Relaxed structures: Fm-3m NbN(100) on P-3m1 Ge2Sb2Te5(0001)

5 cells of NbN(100) on 3 of Ge2Sb2Te5(0001), with [001] along [11-20]; the film is strained by +0.1% and −3.7% in the plane and +0.9% along its normal. The learned potential PET-MAD placed the film on the substrate, for up to three pairs of terminations. DFT then relaxed up to 6 Å on each side of the interface, with the rest of the substrate held and the rest of the film rigid, and the same atoms of each slab alone.

The strained slab of Fm-3m NbN(100) alone (30 N and 30 Nb atoms), relaxed in r2SCAN+rVV10:
60
Lattice="4.2433 0 0 -2.1216 11.0243 0 0 0 25.6" pbc="T T F"
N 1.353 9.052 6.844
N 1.356 0.192 6.956
N -0.772 6.881 6.961
N 3.477 2.467 7.159
N 1.35 4.607 7.162
Nb -0.767 9.048 7.311
Nb 3.476 0.141 7.359
Nb 1.354 2.313 7.402
Nb -0.77 4.766 7.407
Nb 1.352 6.945 7.367
Nb 1.352 9.03 9.23
Nb 1.344 0.319 9.323
Nb -0.755 6.74 9.333
Nb 3.492 2.289 9.393
Nb 1.335 4.749 9.399
N -0.769 9.047 9.424
N 3.464 0.134 9.505
N 1.368 2.538 9.526
N -0.786 4.515 9.517
N 1.367 6.906 9.528
N 1.354 9.064 11.425
N 1.355 0.295 11.599
N 3.474 2.325 11.629
N 1.356 4.774 11.628
N -0.767 6.801 11.62
Nb 3.477 0.117 11.805
Nb 1.353 2.58 11.816
Nb -0.764 4.524 11.807
Nb 1.356 7.01 11.829
Nb -0.768 9.084 11.844
Nb 1.355 0.131 13.922
N 3.477 0.131 13.922
N 1.355 2.336 13.922
Nb 3.477 2.336 13.922
N -0.767 4.541 13.922
Nb 1.355 4.541 13.922
Nb -0.767 6.746 13.922
N 1.355 6.746 13.922
N -0.767 8.951 13.922
Nb 1.355 8.951 13.922
N 1.356 0.135 16.095
N 3.478 2.34 16.095
N 1.356 4.545 16.095
N -0.765 6.75 16.095
N 1.356 8.955 16.095
Nb 3.479 0.136 16.308
Nb 1.357 2.34 16.308
Nb -0.764 4.545 16.308
Nb 1.357 6.75 16.308
Nb -0.764 8.955 16.308
Nb 1.364 0.13 18.235
Nb 3.486 2.335 18.235
Nb 1.364 4.54 18.235
Nb -0.758 6.745 18.235
Nb 1.364 8.949 18.235
N 3.486 0.132 18.53
N 1.365 2.337 18.53
N -0.757 4.542 18.53
N 1.365 6.747 18.53
N -0.757 8.951 18.53
